Relaxed structures from a DFT study of these cases:
- MoCl5 adsorbed on a full inhibitor layer of trichloro(propyl)silane (bound by Si(nPr)Cl3 + H* → SiC3H7Cl2* + HCl; 2.7 per nm²) on amorphous Al2O3 with 7.2 OH per nm²
- the reaction O-H* + MoCl5 → O-MoCl4* + HCl at a full inhibitor layer of trichloro(propyl)silane (bound by Si(nPr)Cl3 + H* → SiC3H7Cl2* + HCl; 2.7 per nm²) on amorphous Al2O3 with 7.2 OH per nm²
- the reaction MoCl5 → MoCl4* + Cl* at a full inhibitor layer of trichloro(propyl)silane (bound by Si(nPr)Cl3 + H* → SiC3H7Cl2* + HCl; 2.7 per nm²) on amorphous Al2O3 with 7.2 OH per nm²
- the reaction O-[C3H7Cl2Si]* + MoCl5 → O-MoCl4* + [C3H7Cl2Si]Cl at a full inhibitor layer of trichloro(propyl)silane (bound by Si(nPr)Cl3 + H* → SiC3H7Cl2* + HCl; 2.7 per nm²) on amorphous Al2O3 with 7.2 OH per nm²
- MoCl5 adsorbed on a full inhibitor layer of trichloro(propyl)silane (bound by Si(nPr)Cl3 + H* → SiC3H7Cl2* + HCl; 2.7 per nm²), less one molecule per cell, on amorphous Al2O3 with 7.2 OH per nm²
- the reaction O-H* + MoCl5 → O-MoCl4* + HCl at a full inhibitor layer of trichloro(propyl)silane (bound by Si(nPr)Cl3 + H* → SiC3H7Cl2* + HCl; 2.7 per nm²), less one molecule per cell, on amorphous Al2O3 with 7.2 OH per nm²
- the reaction MoCl5 → MoCl4* + Cl* at a full inhibitor layer of trichloro(propyl)silane (bound by Si(nPr)Cl3 + H* → SiC3H7Cl2* + HCl; 2.7 per nm²), less one molecule per cell, on amorphous Al2O3 with 7.2 OH per nm²
- the reaction O-[C3H7Cl2Si]* + MoCl5 → O-MoCl4* + [C3H7Cl2Si]Cl at a full inhibitor layer of trichloro(propyl)silane (bound by Si(nPr)Cl3 + H* → SiC3H7Cl2* + HCl; 2.7 per nm²), less one molecule per cell, on amorphous Al2O3 with 7.2 OH per nm²

They can include metastable forms and reference structures, such as a clean host or a free molecule. Learned potentials proposed many of the starting structures, and made any amorphous part.

A slab (Al36C9Cl11H32MoO61Si3, net moment 1 μB), relaxed in r2SCAN+rVV10 with the first 52 atoms held:
153
Lattice="10.3634 0 0 -0.0736 10.699 0 0 0 30" pbc="T T F"
H 0.559 4.656 6
H 9.607 0.713 6.199
H 5.632 10.403 6.731
O 0.467 5.129 6.829
O 9.748 10.666 6.761
H 9.216 6.821 7.071
O 5.081 10.394 7.52
H 5.85 3.325 7.611
H 1.074 0.032 7.696
O 8.667 6.339 7.703
O 9.895 2.857 7.856
O 7.309 9.059 7.923
O 7.394 1.112 8.008
O 5.21 2.731 8.013
O 2.407 3.369 8.13
Al 9.449 4.684 8.081
Al 1.776 5.05 8.104
O 2.843 6.349 8.106
Al 8.641 10.293 8.097
O 1.708 0.529 8.281
Al 1.059 2.227 8.485
Al 5.694 1.061 8.626
O 7.882 4.029 8.639
O 9.609 8.793 8.656
Al 8.473 2.212 8.85
Al 5.698 9.097 8.78
Al 8.071 7.672 8.858
O 3.776 9.044 9.201
Al 3.864 3.176 9.336
O 0.419 4.942 9.326
O 9.387 0.712 9.424
Al 3.141 7.388 9.432
O 4.031 1.361 9.509
O 6.329 7.542 9.528
Al 2.936 10.63 9.5
O 5.972 10.427 9.972
Al 6.879 4.149 10.114
O 0.801 2.328 10.245
O 5.134 4.168 10.174
Al 10.305 8.272 10.16
O 1.593 7.613 10.329
O 9.011 7.104 10.36
O 7.605 2.534 10.503
O 2.728 4.054 10.619
Al 0.226 0.58 10.739
O 4.096 6.629 10.674
Al 0.954 4.024 10.781
O 1.936 10.629 10.955
O 7.274 5.504 11.122
Al 5.875 6.843 11.183
O 9.971 9.604 11.252
Al 4.009 4.947 11.604
Al 5.884 10.116 11.639
Al 8.893 5.922 11.696
O 10.062 4.542 11.952
Al 8.013 1.813 12.092
Al 1.996 7.283 12.074
O 9.73 1.299 12.23
O 6.382 8.459 12.206
O 4.388 10.547 12.495
O 6.875 0.551 12.589
O 2.478 5.663 12.558
O 5.232 5.971 12.617
O 0.284 7.44 12.662
Al 2.548 10.404 12.686
O 4.515 3.574 12.768
Al 10.101 9.143 12.903
O 2.743 8.545 13.057
O 7.62 3.119 13.176
O 2.296 1.435 13.289
O 8.618 5.928 13.494
O 0.891 10.231 13.544
Al 0.374 1.21 13.761
Al 3.52 2.534 13.765
Al 6.015 3.342 13.787
Al 9.69 4.335 13.823
Al 7.095 8.529 13.892
Al 5.389 0.235 14.025
O 8.843 8.6 13.978
Al 2.253 5.426 14.297
Al 5.141 6.167 14.322
O 0.2 2.878 14.399
Al 9.952 7.048 14.426
O 5.073 1.907 14.485
O 0.545 5.517 14.521
O 2.59 3.735 14.689
H 1.647 3.352 14.774
O 6.522 7.145 14.774
O 6.649 10.009 14.818
O 6.024 4.722 14.907
O 3.499 6.593 14.851
Al 2.834 8.355 14.922
O 3.887 9.981 14.892
O 9.449 0.825 15.046
Al 7.63 5.619 15.067
O 1.003 8.025 15.183
O 8.629 4.154 15.35
Al 8.076 0.007 15.784
Al 9.234 2.535 15.801
H 3.869 10.233 15.828
O 8.862 6.707 15.919
H 0.859 8.18 16.131
O 7.63 1.67 16.344
H 9.365 6.269 16.615
O 2.964 8.491 16.716
Cl 2.436 1.519 16.892
H 6.899 2.025 16.861
O 8.348 9.624 17.082
O 10.121 2.728 17.311
Cl 1.929 4.82 17.5
Cl 5.202 6.792 17.768
Si 1.216 2.893 17.896
Si 3.912 8.41 17.971
Cl 5.118 10.127 17.974
Cl 5.311 3.192 18.085
Cl 0.072 7.817 18.32
Si 8.881 9.201 18.509
Cl 7.99 4.747 18.895
H 7.151 7.672 19.295
Cl 9.843 0.12 19.438
C 3.124 8.296 19.635
C 1.558 2.621 19.698
H 2.597 7.334 19.666
H 2.349 9.069 19.697
H 1.633 1.541 19.839
C 7.721 8.484 19.756
H 2.567 3.019 19.863
H 0.407 5.246 19.902
H 6.989 9.266 19.989
Mo 6.465 3.604 20.054
Cl 6.604 1.428 20.468
H 9.919 2.941 20.457
C 0.581 3.228 20.713
H 4.916 7.694 20.674
C 0.679 4.744 20.832
Cl 4.691 4.752 20.791
H 8.994 7.105 20.821
C 4.094 8.401 20.813
H 4.551 9.396 20.822
C 8.412 8.005 21.04
H 1.702 5.047 21.073
H 9.132 8.757 21.378
H 0.022 5.117 21.62
H 0.778 2.78 21.693
H 6.709 6.946 21.88
Cl 7.573 4.098 22.015
C 3.414 8.132 22.148
H 2.977 7.13 22.166
C 7.425 7.719 22.165
H 2.607 8.846 22.327
H 6.859 8.618 22.423
H 4.121 8.204 22.978
H 7.942 7.374 23.063

A slab (Al36C9Cl11H32MoO61Si3, net moment 1 μB), relaxed in r2SCAN+rVV10 with the first 52 atoms held:
153
Lattice="10.3634 0 0 -0.0736 10.699 0 0 0 30" pbc="T T F"
H 0.559 4.656 6
H 9.607 0.713 6.199
H 5.632 10.403 6.731
O 0.467 5.129 6.829
O 9.748 10.666 6.761
H 9.216 6.821 7.071
O 5.081 10.394 7.52
H 5.85 3.325 7.611
H 1.074 0.032 7.696
O 8.667 6.339 7.703
O 9.895 2.857 7.856
O 7.309 9.059 7.923
O 7.394 1.112 8.008
O 5.21 2.731 8.013
O 2.407 3.369 8.13
Al 9.449 4.684 8.081
Al 1.776 5.05 8.104
O 2.843 6.349 8.106
Al 8.641 10.293 8.097
O 1.708 0.529 8.281
Al 1.059 2.227 8.485
Al 5.694 1.061 8.626
O 7.882 4.029 8.639
O 9.609 8.793 8.656
Al 8.473 2.212 8.85
Al 5.698 9.097 8.78
Al 8.071 7.672 8.858
O 3.776 9.044 9.201
Al 3.864 3.176 9.336
O 0.419 4.942 9.326
O 9.387 0.712 9.424
Al 3.141 7.388 9.432
O 4.031 1.361 9.509
O 6.329 7.542 9.528
Al 2.936 10.63 9.5
O 5.972 10.427 9.972
Al 6.879 4.149 10.114
O 0.801 2.328 10.245
O 5.134 4.168 10.174
Al 10.305 8.272 10.16
O 1.593 7.613 10.329
O 9.011 7.104 10.36
O 7.605 2.534 10.503
O 2.728 4.054 10.619
Al 0.226 0.58 10.739
O 4.096 6.629 10.674
Al 0.954 4.024 10.781
O 1.936 10.629 10.955
O 7.274 5.504 11.122
Al 5.875 6.843 11.183
O 9.971 9.604 11.252
Al 4.009 4.947 11.604
Al 5.883 10.121 11.639
Al 8.889 5.924 11.704
O 10.069 4.555 11.956
Al 8.01 1.814 12.091
Al 1.997 7.287 12.083
O 9.731 1.308 12.207
O 6.377 8.453 12.183
O 4.381 10.533 12.501
O 6.88 0.55 12.577
O 2.473 5.66 12.558
O 5.237 5.971 12.616
O 0.294 7.458 12.692
Al 2.541 10.396 12.695
O 4.503 3.59 12.794
Al 10.091 9.153 12.904
O 2.754 8.535 13.079
O 7.612 3.108 13.185
O 2.294 1.441 13.289
O 8.635 5.942 13.509
O 0.888 10.237 13.538
Al 0.373 1.221 13.727
Al 3.505 2.547 13.784
Al 6.014 3.335 13.805
Al 9.713 4.363 13.832
Al 7.081 8.519 13.856
Al 5.333 0.228 14.037
O 8.829 8.631 13.983
Al 2.262 5.418 14.297
Al 5.155 6.148 14.322
O 0.201 2.883 14.373
O 5.053 1.904 14.492
O 0.561 5.536 14.545
Al 9.978 7.065 14.465
O 2.581 3.735 14.739
H 1.637 3.355 14.814
O 3.514 6.565 14.85
O 6.517 7.153 14.774
O 6.589 9.986 14.776
O 9.4 0.828 14.947
O 6.047 4.721 14.918
O 3.82 10.01 14.918
Al 2.867 8.33 14.952
Al 7.652 5.633 15.096
O 1.032 8.049 15.234
O 8.657 4.177 15.351
Al 8.038 0.008 15.676
Al 9.212 2.522 15.74
H 3.785 10.278 15.85
O 8.862 6.77 15.947
H 0.89 8.24 16.174
O 7.594 1.659 16.268
H 8.491 7.6 16.289
O 3.115 8.375 16.74
H 6.965 1.962 16.931
O 8.296 9.527 16.913
Cl 2.647 1.672 17.107
O 10.141 2.523 17.213
Cl 1.717 4.795 17.764
Cl 5.425 6.712 17.806
Si 1.122 2.809 17.982
Si 4.078 8.294 17.986
Cl 5.229 10.032 18.028
Cl 0.599 9.675 18.142
Si 8.919 9.487 18.385
Cl 5.468 2.827 18.532
H 8.416 7.152 18.543
Cl 8.125 4.329 18.933
C 8.545 7.926 19.306
Cl 8.417 0.436 19.491
H 2.945 7.085 19.737
C 3.316 8.116 19.665
H 2.435 8.762 19.714
C 1.079 2.447 19.791
H 0.158 7.248 19.836
H 7.56 8.059 19.77
H 0.769 1.403 19.906
H 3.169 2.079 20.156
H 0.26 3.053 20.199
C 9.574 7.456 20.342
Mo 6.59 3.522 20.404
H 2.689 3.745 20.402
C 2.371 2.708 20.561
H 9.236 6.496 20.747
H 5.18 7.867 20.746
C 4.249 8.438 20.837
H 4.544 9.49 20.785
Cl 5.398 5.187 21.148
H 10.243 9.372 21.134
Cl 5.775 1.64 21.392
C 9.8 8.436 21.485
Cl 8.325 3.357 21.881
H 8.858 8.689 21.98
C 2.215 2.442 22.053
H 1.947 1.398 22.234
H 0.107 8.013 22.234
C 3.594 8.156 22.183
H 3.281 7.111 22.261
H 2.702 8.772 22.312
H 1.425 3.063 22.481
H 3.14 2.648 22.596
H 4.272 8.369 23.012

A slab (Al36C9Cl11H32MoO61Si3, net moment 1 μB), relaxed in r2SCAN+rVV10 with the first 52 atoms held:
153
Lattice="10.3634 0 0 -0.0736 10.699 0 0 0 30" pbc="T T F"
H 0.559 4.656 6
H 9.607 0.713 6.199
H 5.632 10.403 6.731
O 0.467 5.129 6.829
O 9.748 10.666 6.761
H 9.216 6.821 7.071
O 5.081 10.394 7.52
H 5.85 3.325 7.611
H 1.074 0.032 7.696
O 8.667 6.339 7.703
O 9.895 2.857 7.856
O 7.309 9.059 7.923
O 7.394 1.112 8.008
O 5.21 2.731 8.013
O 2.407 3.369 8.13
Al 9.449 4.684 8.081
Al 1.776 5.05 8.104
O 2.843 6.349 8.106
Al 8.641 10.293 8.097
O 1.708 0.529 8.281
Al 1.059 2.227 8.485
Al 5.694 1.061 8.626
O 7.882 4.029 8.639
O 9.609 8.793 8.656
Al 8.473 2.212 8.85
Al 5.698 9.097 8.78
Al 8.071 7.672 8.858
O 3.776 9.044 9.201
Al 3.864 3.176 9.336
O 0.419 4.942 9.326
O 9.387 0.712 9.424
Al 3.141 7.388 9.432
O 4.031 1.361 9.509
O 6.329 7.542 9.528
Al 2.936 10.63 9.5
O 5.972 10.427 9.972
Al 6.879 4.149 10.114
O 0.801 2.328 10.245
O 5.134 4.168 10.174
Al 10.305 8.272 10.16
O 1.593 7.613 10.329
O 9.011 7.104 10.36
O 7.605 2.534 10.503
O 2.728 4.054 10.619
Al 0.226 0.58 10.739
O 4.096 6.629 10.674
Al 0.954 4.024 10.781
O 1.936 10.629 10.955
O 7.274 5.504 11.122
Al 5.875 6.843 11.183
O 9.971 9.604 11.252
Al 4.009 4.947 11.604
Al 5.88 10.12 11.637
Al 8.891 5.921 11.703
O 10.07 4.551 11.959
Al 8.008 1.814 12.092
Al 2 7.291 12.081
O 9.728 1.306 12.214
O 6.376 8.454 12.183
O 4.379 10.539 12.493
O 6.873 0.551 12.58
O 2.475 5.664 12.557
O 5.236 5.971 12.615
O 0.297 7.459 12.692
Al 2.541 10.402 12.696
O 4.504 3.589 12.788
Al 10.094 9.154 12.905
O 2.755 8.539 13.077
O 7.61 3.108 13.186
O 2.288 1.446 13.281
O 8.635 5.938 13.507
O 0.887 10.238 13.545
Al 0.366 1.219 13.74
Al 3.503 2.546 13.776
Al 6.011 3.338 13.802
Al 9.712 4.357 13.837
Al 7.081 8.522 13.856
Al 5.343 0.235 14.025
O 8.83 8.628 13.98
Al 2.261 5.427 14.293
Al 5.153 6.152 14.319
O 0.194 2.878 14.394
O 5.052 1.907 14.488
O 0.56 5.535 14.545
Al 9.978 7.064 14.461
O 2.586 3.745 14.723
H 1.648 3.361 14.821
O 6.517 7.153 14.77
O 6.589 9.985 14.778
O 6.042 4.724 14.917
O 3.514 6.571 14.851
Al 2.871 8.338 14.948
O 3.824 10.016 14.903
O 9.389 0.823 14.967
Al 7.65 5.633 15.089
O 1.038 8.047 15.233
O 8.648 4.174 15.354
Al 8.027 0 15.7
Al 9.193 2.519 15.755
H 3.79 10.293 15.832
O 8.86 6.77 15.938
H 0.89 8.258 16.168
O 7.575 1.651 16.283
H 8.483 7.6 16.272
O 3.133 8.394 16.736
Cl 2.529 1.595 16.892
H 6.93 1.971 16.923
O 8.272 9.494 16.921
O 10.077 2.523 17.262
Cl 1.726 4.713 17.74
Cl 5.524 6.877 17.841
Si 1.118 2.734 17.948
Si 4.083 8.39 17.994
Cl 5.155 10.185 18.014
Cl 5.2 3.252 18.13
Cl 0.593 9.735 18.092
H 8.612 7.011 18.398
Si 8.938 9.389 18.372
Cl 8.011 4.185 18.949
C 8.723 7.748 19.199
Cl 8.349 0.217 19.591
H 0.417 7.232 19.585
H 2.499 0.551 19.669
C 1.205 2.272 19.744
H 2.844 7.218 19.694
H 7.763 7.771 19.727
C 3.32 8.206 19.666
H 2.509 8.936 19.751
H 3.35 2.051 19.898
H 0.307 1.683 19.956
Mo 6.086 3.915 20.135
C 9.843 7.297 20.144
C 2.452 1.506 20.197
H 1.109 3.203 20.316
H 9.613 6.278 20.471
Cl 4.041 4.797 20.586
H 5.112 7.648 20.742
C 4.292 8.366 20.838
H 4.749 9.361 20.794
H -0.009 9.195 21.082
Cl 6.196 2.078 21.303
C 10.024 8.191 21.362
Cl 6.926 5.521 21.537
C 2.467 1.267 21.7
H 9.084 8.297 21.912
H 1.578 0.715 22.018
H 3.343 0.69 22.003
H 0.405 7.777 22.044
H 2.48 2.213 22.248
C 3.606 8.175 22.184
H 3.174 7.175 22.261
H 2.797 8.898 22.315
H 4.309 8.299 23.01

A slab (Al36C9Cl6H32O61Si3), relaxed in r2SCAN+rVV10 with the first 52 atoms held:
147
Lattice="10.3634 0 0 -0.0736 10.699 0 0 0 30" pbc="T T F"
H 0.559 4.656 6
H 9.607 0.713 6.199
H 5.632 10.403 6.731
O 0.467 5.129 6.829
O 9.748 10.666 6.761
H 9.216 6.821 7.071
O 5.081 10.394 7.52
H 5.85 3.325 7.611
H 1.074 0.032 7.696
O 8.667 6.339 7.703
O 9.895 2.857 7.856
O 7.309 9.059 7.923
O 7.394 1.112 8.008
O 5.21 2.731 8.013
O 2.407 3.369 8.13
Al 9.449 4.684 8.081
Al 1.776 5.05 8.104
O 2.843 6.349 8.106
Al 8.641 10.293 8.097
O 1.708 0.529 8.281
Al 1.059 2.227 8.485
Al 5.694 1.061 8.626
O 7.882 4.029 8.639
O 9.609 8.793 8.656
Al 8.473 2.212 8.85
Al 5.698 9.097 8.78
Al 8.071 7.672 8.858
O 3.776 9.044 9.201
Al 3.864 3.176 9.336
O 0.419 4.942 9.326
O 9.387 0.712 9.424
Al 3.141 7.388 9.432
O 4.031 1.361 9.509
O 6.329 7.542 9.528
Al 2.936 10.63 9.5
O 5.972 10.427 9.972
Al 6.879 4.149 10.114
O 0.801 2.328 10.245
O 5.134 4.168 10.174
Al 10.305 8.272 10.16
O 1.593 7.613 10.329
O 9.011 7.104 10.36
O 7.605 2.534 10.503
O 2.728 4.054 10.619
Al 0.226 0.58 10.739
O 4.096 6.629 10.674
Al 0.954 4.024 10.781
O 1.936 10.629 10.955
O 7.274 5.504 11.122
Al 5.875 6.843 11.183
O 9.971 9.604 11.252
Al 4.009 4.947 11.604
Al 5.88 10.122 11.639
Al 8.891 5.922 11.703
O 10.07 4.552 11.96
Al 8.011 1.814 12.091
Al 1.998 7.29 12.081
O 9.733 1.31 12.212
O 6.376 8.455 12.183
O 4.38 10.536 12.504
O 6.878 0.55 12.577
O 2.471 5.661 12.553
O 5.235 5.972 12.616
O 0.294 7.456 12.691
Al 2.54 10.401 12.69
O 4.503 3.589 12.792
Al 10.095 9.153 12.905
O 2.75 8.541 13.077
O 7.613 3.109 13.184
O 2.295 1.444 13.283
O 8.637 5.938 13.509
O 0.888 10.241 13.541
Al 0.376 1.224 13.735
Al 3.507 2.545 13.786
Al 6.014 3.336 13.8
Al 9.712 4.357 13.837
Al 7.082 8.522 13.855
Al 5.344 0.228 14.036
O 8.83 8.631 13.981
Al 2.261 5.421 14.289
Al 5.153 6.152 14.323
O 0.204 2.883 14.392
O 5.058 1.904 14.488
Al 9.977 7.063 14.462
O 0.561 5.534 14.551
O 2.588 3.742 14.734
H 1.647 3.359 14.824
O 3.51 6.569 14.843
O 6.519 7.154 14.77
O 6.603 9.989 14.78
O 6.046 4.722 14.914
Al 2.863 8.331 14.948
O 3.859 9.981 14.928
O 9.402 0.834 14.962
Al 7.651 5.633 15.088
O 1.024 8.057 15.226
O 8.649 4.17 15.356
Al 7.979 10.691 15.69
Al 9.218 2.524 15.763
O 8.862 6.767 15.942
H 3.847 10.219 15.868
H 0.885 8.245 16.168
O 7.596 1.638 16.301
H 8.495 7.599 16.283
O 3.088 8.37 16.74
Cl 2.528 1.498 16.87
O 8.299 9.499 16.916
H 7.013 1.879 17.022
O 10.109 2.548 17.265
Cl 5.338 6.588 17.739
Cl 1.888 4.597 17.865
Si 1.157 2.652 17.962
Si 4.027 8.188 17.994
Cl 5.216 9.9 18.147
Cl 0.545 9.56 18.267
Si 8.849 9.411 18.417
H 8.32 7.07 18.493
C 8.424 7.826 19.278
Cl 8.308 0.347 19.517
H 3.01 0.892 19.572
H 2.559 7.08 19.553
C 3.228 7.945 19.643
C 1.232 2.1 19.727
H 7.424 7.952 19.709
H 0.525 1.271 19.826
H 2.586 8.812 19.831
H 0.018 7.14 19.871
C 2.612 1.669 20.231
H 3.313 2.508 20.165
H 0.836 2.917 20.341
C 9.411 7.325 20.341
H 4.821 6.876 20.638
H 9.058 6.354 20.703
C 4.188 7.749 20.819
H 4.861 8.611 20.89
H 10.03 9.222 21.209
C 9.584 8.273 21.52
H 1.868 0.297 21.73
C 2.563 1.139 21.658
H 3.545 0.793 21.987
H 8.622 8.502 21.985
H 2.778 6.708 22.095
C 3.439 7.578 22.135
H 10.235 7.838 22.28
H 2.821 8.455 22.347
H 2.222 1.906 22.357
H 4.125 7.439 22.972

A slab (Al36C9Cl6H32O61Si3), relaxed in r2SCAN+rVV10 with the first 52 atoms held:
147
Lattice="10.3634 0 0 -0.0736 10.699 0 0 0 30" pbc="T T F"
H 0.559 4.656 6
H 9.607 0.713 6.199
H 5.632 10.403 6.731
O 0.467 5.129 6.829
O 9.748 10.666 6.761
H 9.216 6.821 7.071
O 5.081 10.394 7.52
H 5.85 3.325 7.611
H 1.074 0.032 7.696
O 8.667 6.339 7.703
O 9.895 2.857 7.856
O 7.309 9.059 7.923
O 7.394 1.112 8.008
O 5.21 2.731 8.013
O 2.407 3.369 8.13
Al 9.449 4.684 8.081
Al 1.776 5.05 8.104
O 2.843 6.349 8.106
Al 8.641 10.293 8.097
O 1.708 0.529 8.281
Al 1.059 2.227 8.485
Al 5.694 1.061 8.626
O 7.882 4.029 8.639
O 9.609 8.793 8.656
Al 8.473 2.212 8.85
Al 5.698 9.097 8.78
Al 8.071 7.672 8.858
O 3.776 9.044 9.201
Al 3.864 3.176 9.336
O 0.419 4.942 9.326
O 9.387 0.712 9.424
Al 3.141 7.388 9.432
O 4.031 1.361 9.509
O 6.329 7.542 9.528
Al 2.936 10.63 9.5
O 5.972 10.427 9.972
Al 6.879 4.149 10.114
O 0.801 2.328 10.245
O 5.134 4.168 10.174
Al 10.305 8.272 10.16
O 1.593 7.613 10.329
O 9.011 7.104 10.36
O 7.605 2.534 10.503
O 2.728 4.054 10.619
Al 0.226 0.58 10.739
O 4.096 6.629 10.674
Al 0.954 4.024 10.781
O 1.936 10.629 10.955
O 7.274 5.504 11.122
Al 5.875 6.843 11.183
O 9.971 9.604 11.252
Al 4.009 4.947 11.604
Al 5.883 10.124 11.641
Al 8.89 5.924 11.703
O 10.065 4.551 11.954
Al 8.012 1.814 12.09
Al 1.996 7.284 12.082
O 9.733 1.31 12.206
O 6.377 8.455 12.186
O 4.382 10.533 12.508
O 6.881 0.551 12.58
O 2.47 5.656 12.554
O 5.237 5.97 12.615
O 0.29 7.455 12.688
Al 2.541 10.395 12.693
O 4.506 3.586 12.79
Al 10.092 9.151 12.903
O 2.751 8.535 13.077
O 7.62 3.11 13.185
O 2.297 1.438 13.293
O 8.629 5.937 13.508
O 0.886 10.237 13.538
Al 0.376 1.223 13.724
Al 3.509 2.545 13.783
Al 6.018 3.334 13.8
Al 9.703 4.354 13.828
Al 7.078 8.52 13.861
Al 5.335 0.226 14.046
O 8.827 8.632 13.982
Al 2.256 5.411 14.292
Al 5.154 6.146 14.322
O 0.207 2.884 14.375
O 5.058 1.905 14.492
O 0.555 5.532 14.532
Al 9.974 7.06 14.462
O 2.58 3.729 14.735
H 1.631 3.35 14.805
O 3.509 6.56 14.836
O 6.514 7.152 14.776
O 6.596 9.988 14.789
O 9.398 0.837 14.943
O 6.049 4.718 14.912
Al 2.865 8.323 14.946
O 3.825 10.007 14.931
Al 7.651 5.63 15.094
O 1.026 8.05 15.228
O 8.652 4.166 15.358
Al 7.985 10.692 15.685
Al 9.229 2.52 15.755
O 8.862 6.763 15.941
H 3.791 10.247 15.87
H 0.884 8.263 16.164
O 7.611 1.637 16.311
H 8.499 7.589 16.301
O 3.115 8.358 16.726
O 8.346 9.512 16.91
H 7.035 1.879 17.038
O 10.163 2.524 17.225
Cl 2.736 1.864 17.28
Cl 1.555 4.944 17.671
Cl 5.302 6.495 17.741
Si 1.1 2.938 18.017
Si 4.008 8.112 18.003
Cl 0.647 9.789 18.161
Cl 5.235 9.778 18.253
Si 8.979 9.467 18.381
H 9.127 7.077 18.536
C 8.73 7.842 19.216
H 7.65 7.661 19.279
H 2.306 7.117 19.397
H 3.705 3.602 19.54
Cl 8.372 0.316 19.557
C 3.117 7.827 19.6
C 0.978 2.703 19.852
H 2.636 8.774 19.867
H 1.138 1.637 20.051
H 10.289 2.895 20.092
C 3.377 3.307 20.539
H 9.701 5.559 20.471
H 4.42 6.364 20.502
H 0.083 7.948 20.525
H 1.674 4.619 20.551
C 9.383 7.696 20.594
H 3.617 2.248 20.665
C 1.888 3.562 20.739
C 3.977 7.329 20.764
H 4.814 8.018 20.926
C 9.233 6.283 21.143
H 8.179 6.011 21.239
H 3.967 3.875 21.262
H 8.941 8.417 21.288
H 1.624 3.379 21.785
H 2.347 6.486 21.916
C 3.171 7.192 22.049
H 9.699 6.181 22.125
H 2.738 8.15 22.346
H 3.789 6.833 22.874

A slab (Al36C9Cl6H32O61Si3), relaxed in r2SCAN+rVV10 with the first 52 atoms held:
147
Lattice="10.3634 0 0 -0.0736 10.699 0 0 0 30" pbc="T T F"
H 0.559 4.656 6
H 9.607 0.713 6.199
H 5.632 10.403 6.731
O 0.467 5.129 6.829
O 9.748 10.666 6.761
H 9.216 6.821 7.071
O 5.081 10.394 7.52
H 5.85 3.325 7.611
H 1.074 0.032 7.696
O 8.667 6.339 7.703
O 9.895 2.857 7.856
O 7.309 9.059 7.923
O 7.394 1.112 8.008
O 5.21 2.731 8.013
O 2.407 3.369 8.13
Al 9.449 4.684 8.081
Al 1.776 5.05 8.104
O 2.843 6.349 8.106
Al 8.641 10.293 8.097
O 1.708 0.529 8.281
Al 1.059 2.227 8.485
Al 5.694 1.061 8.626
O 7.882 4.029 8.639
O 9.609 8.793 8.656
Al 8.473 2.212 8.85
Al 5.698 9.097 8.78
Al 8.071 7.672 8.858
O 3.776 9.044 9.201
Al 3.864 3.176 9.336
O 0.419 4.942 9.326
O 9.387 0.712 9.424
Al 3.141 7.388 9.432
O 4.031 1.361 9.509
O 6.329 7.542 9.528
Al 2.936 10.63 9.5
O 5.972 10.427 9.972
Al 6.879 4.149 10.114
O 0.801 2.328 10.245
O 5.134 4.168 10.174
Al 10.305 8.272 10.16
O 1.593 7.613 10.329
O 9.011 7.104 10.36
O 7.605 2.534 10.503
O 2.728 4.054 10.619
Al 0.226 0.58 10.739
O 4.096 6.629 10.674
Al 0.954 4.024 10.781
O 1.936 10.629 10.955
O 7.274 5.504 11.122
Al 5.875 6.843 11.183
O 9.971 9.604 11.252
Al 4.009 4.947 11.604
Al 5.881 10.123 11.64
Al 8.891 5.923 11.703
O 10.068 4.552 11.957
Al 8.011 1.814 12.09
Al 1.998 7.288 12.082
O 9.732 1.311 12.208
O 6.376 8.455 12.183
O 4.381 10.534 12.506
O 6.881 0.549 12.578
O 2.471 5.658 12.555
O 5.235 5.971 12.615
O 0.293 7.457 12.691
Al 2.54 10.398 12.693
O 4.503 3.588 12.791
Al 10.093 9.153 12.904
O 2.751 8.538 13.079
O 7.614 3.109 13.184
O 2.294 1.442 13.288
O 8.635 5.938 13.509
O 0.886 10.24 13.539
Al 0.373 1.224 13.727
Al 3.507 2.546 13.783
Al 6.014 3.334 13.8
Al 9.711 4.358 13.834
Al 7.08 8.522 13.855
Al 5.334 0.227 14.043
O 8.828 8.633 13.982
Al 2.26 5.416 14.292
Al 5.154 6.149 14.322
O 0.204 2.883 14.383
O 5.055 1.904 14.49
O 0.56 5.534 14.543
Al 9.977 7.064 14.464
O 2.584 3.735 14.737
H 1.641 3.355 14.819
O 3.51 6.565 14.84
O 6.518 7.152 14.768
O 6.594 9.987 14.783
O 9.395 0.834 14.947
O 6.048 4.72 14.912
Al 2.865 8.328 14.949
O 3.831 10.005 14.928
Al 7.652 5.634 15.09
O 1.028 8.053 15.232
O 8.653 4.171 15.356
Al 7.976 10.694 15.684
Al 9.218 2.52 15.754
O 8.861 6.768 15.942
H 3.797 10.25 15.866
H 0.888 8.241 16.174
O 7.596 1.643 16.294
H 8.496 7.598 16.289
O 3.114 8.369 16.734
O 8.31 9.514 16.917
H 7.027 1.883 17.028
Cl 2.671 1.694 17.13
O 10.131 2.519 17.239
Cl 1.679 4.803 17.749
Cl 5.353 6.558 17.719
Si 1.122 2.811 17.992
Si 4.033 8.149 17.998
Cl 0.579 9.618 18.232
Cl 5.221 9.849 18.225
Si 8.885 9.461 18.411
H 8.374 7.12 18.522
C 8.466 7.889 19.296
H 2.474 7.022 19.441
Cl 8.36 0.416 19.489
C 3.188 7.837 19.612
H 7.46 8.018 19.713
C 1.128 2.448 19.803
H 2.591 8.724 19.847
H 0.812 1.405 19.921
H 0.052 7.209 19.918
H 3.239 2.081 20.043
H 0.335 3.058 20.255
H 2.765 3.731 20.386
C 9.443 7.408 20.377
C 2.461 2.687 20.516
H 4.697 6.61 20.552
H 9.083 6.447 20.757
C 4.101 7.494 20.793
H 4.811 8.311 20.957
H 10.078 9.314 21.215
C 9.612 8.38 21.537
H 2.603 6.416 21.928
C 2.388 2.353 22.001
H 8.647 8.633 21.983
C 3.303 7.244 22.067
H 2.116 1.306 22.151
H 10.242 7.949 22.317
H 2.721 8.126 22.342
H 3.347 2.524 22.495
H 1.636 2.965 22.505
H 3.955 6.995 22.906
